Relaxed surfaces of Y2CB (C2/m)

Miller indices refer to the conventional cell with roughly a = 12.3 Å, b = 3.5 Å, c = 9.1 Å, beta = 130.5°. A slab's termination, or an adsorbate's site, needn't be the most stable one. Unless it was free, the lattice is the bulk crystal's, which may come from another functional.

A (20-1) slab (6 B, 6 C and 12 Y atoms), relaxed in r2SCAN+rVV10:
24
Lattice="3.5248 0 0 -1.7624 7.0297 0 0 0 30.7588" pbc="T T F"
Y 1.762 4.526 7.722
Y 1.762 0.839 8.041
B 0 2.822 8.934
C 0 5.721 8.966
C 0 1.448 9.584
B 0 4.367 9.631
Y 1.762 6.354 10.585
Y 1.762 2.661 10.887
Y 0 4.705 13.753
Y 0 1.015 14.094
B 1.762 2.993 15.064
C 1.762 5.904 15.057
C 1.762 1.64 15.701
B 1.762 4.551 15.695
Y 0 6.53 16.665
Y 0 2.839 17.006
Y 1.762 4.883 19.872
Y 1.762 1.19 20.174
B 0 3.178 21.128
C 0 6.097 21.175
C 0 1.823 21.793
B 0 4.723 21.825
Y 1.762 6.705 22.718
Y 1.762 3.019 23.037

A (40-3) slab (8 B, 8 C and 16 Y atoms), relaxed in r2SCAN+rVV10:
32
Lattice="3.5248 0 0 -1.7624 15.4863 0 0 0 27.3383" pbc="T T F"
Y 1.762 13.916 7.867
C 0 15.476 8.525
Y 1.762 10.567 9.478
B 0 12.767 9.59
Y 0 1.092 9.681
B 0 14.464 9.685
Y 0 7.3 10.491
C 0 11.709 10.674
C 1.762 8.908 11.126
Y 1.762 13.326 11.449
Y 0 4.038 12.207
B 1.762 6.238 12.281
B 1.762 7.941 12.293
Y 0 10.111 12.386
Y 1.762 0.836 13.194
C 1.762 5.241 13.413
C 0 2.459 13.926
Y 0 6.864 14.144
Y 0 13.075 14.952
B 1.762 15.245 15.045
B 0 1.461 15.057
Y 1.762 3.662 15.131
Y 1.762 9.86 15.89
C 1.762 14.278 16.213
C 0 11.477 16.664
Y 1.762 0.4 16.847
Y 1.762 6.608 17.657
B 0 8.722 17.654
B 0 10.419 17.748
Y 1.762 12.619 17.86
C 0 7.71 18.814
Y 1.762 9.27 19.471

A (40-1) slab (8 B, 8 C and 16 Y atoms), relaxed in r2SCAN+rVV10:
32
Lattice="3.5248 0 0 -1.7624 15.1716 0 0 0 28.3725" pbc="T T F"
Y 1.762 8.954 7.759
Y 1.762 12.309 8.888
C 0 8.744 9.225
B 0 10.285 9.283
Y 1.762 0.043 10.541
B 0 11.372 10.572
C 0 12.875 10.55
Y 1.762 9.252 10.961
Y 1.762 3.561 11.662
B 0 1.508 12.115
C 1.762 15.162 12.201
Y 1.762 12.812 12.262
B 0 2.671 13.324
C 0 4.183 13.26
Y 0 6.527 13.383
Y 1.762 0.62 13.88
Y 0 9.948 14.493
Y 1.762 4.041 14.99
B 1.762 7.897 15.048
C 1.762 6.385 15.113
Y 1.762 12.928 16.11
C 1.762 10.578 16.172
B 1.762 9.06 16.258
Y 0 7.007 16.71
Y 0 1.315 17.411
Y 0 10.525 17.831
C 0 12.865 17.822
B 0 14.367 17.801
B 1.762 0.282 19.09
C 1.762 1.824 19.148
Y 1.762 13.431 19.485
Y 0 1.614 20.613
